Mg2PtS4 (Imma)

Mg2PtS4 was derived from Mg2NiO4 (Imma; itself a constructed crystal) by replacing O by S, then replacing Ni by Pt.

VASP relaxed the cell in r2SCAN, with PBE PAW potentials (Mg, S, Pt), a 450 eV cutoff, Gaussian smearing of 0.1 eV. That geometry also served for the hybrid HSE06 (VASP). A copy was also relaxed with PBEsol (VASP) and the machine-learned potential MACE-MPA-0.

Computing times, on virtual CPUs of a shared AMD EPYC server
Method | k-points | One run
r2SCAN (VASP) | 6×6×6 | not given
r2SCAN (GPAW) | 6×6×6 | 20 min on 8 CPUs
PBEsol (VASP) | 6×6×6 | not given
MS2 (VASP) | 6×6×6 | not given
v2-sregTM (VASP) | 6×6×6 | not given
HSE06 (VASP) | 3×3×3 | not given
MACE-MPA-0 | n/a | under 1 s on 1 CPU
One run is the wall time to compute the 14-atom cell from scratch, at fixed geometry with those k-points, plus any analysis of its bands, orbitals and charges, which differs between methods.

Spin-orbit coupling is left out of the properties listed below, though the crystal holds Pt. The formation energy's elemental references include the S8 molecule.

Band gap (eV): r2SCAN gives 0.29, HSE06 gives 1.03, PBEsol gives 0.00
Formation energy (eV/atom): r2SCAN gives −1.042, PBEsol gives −0.901, MACE-MPA-0 gives −0.839
Volume per atom (Å³): r2SCAN gives 19.88, PBEsol gives 19.67, MACE-MPA-0 gives 20.65
Bulk modulus (GPa): MACE-MPA-0 gives 64

At 0 K, MACE-MPA-0 finds no imaginary vibration at the zone centre.

The crystal is orthorhombic (Imma). Its primitive cell in extended XYZ format, in Å:
14
Lattice="-3.6877 3.6084 5.2291 3.6877 -3.6084 5.2291 3.6877 3.6084 -5.2291" pbc="T T T"
S 0 3.841 2.587
S 3.688 -0.232 2.642
S 3.688 3.376 -2.642
S 0 0.232 7.871
S 1.716 5.413 0.215
S 1.972 -1.804 5.014
S 1.972 1.804 5.444
S 1.716 1.804 -0.215
Mg 0 3.608 0
Mg 0 0 0
Mg 3.688 1.804 1.086
Mg 0 1.804 4.143
Pt 1.844 -1.804 2.615
Pt 1.844 1.804 -2.615

Pt has 6 S at 2.40 to 2.42 Å.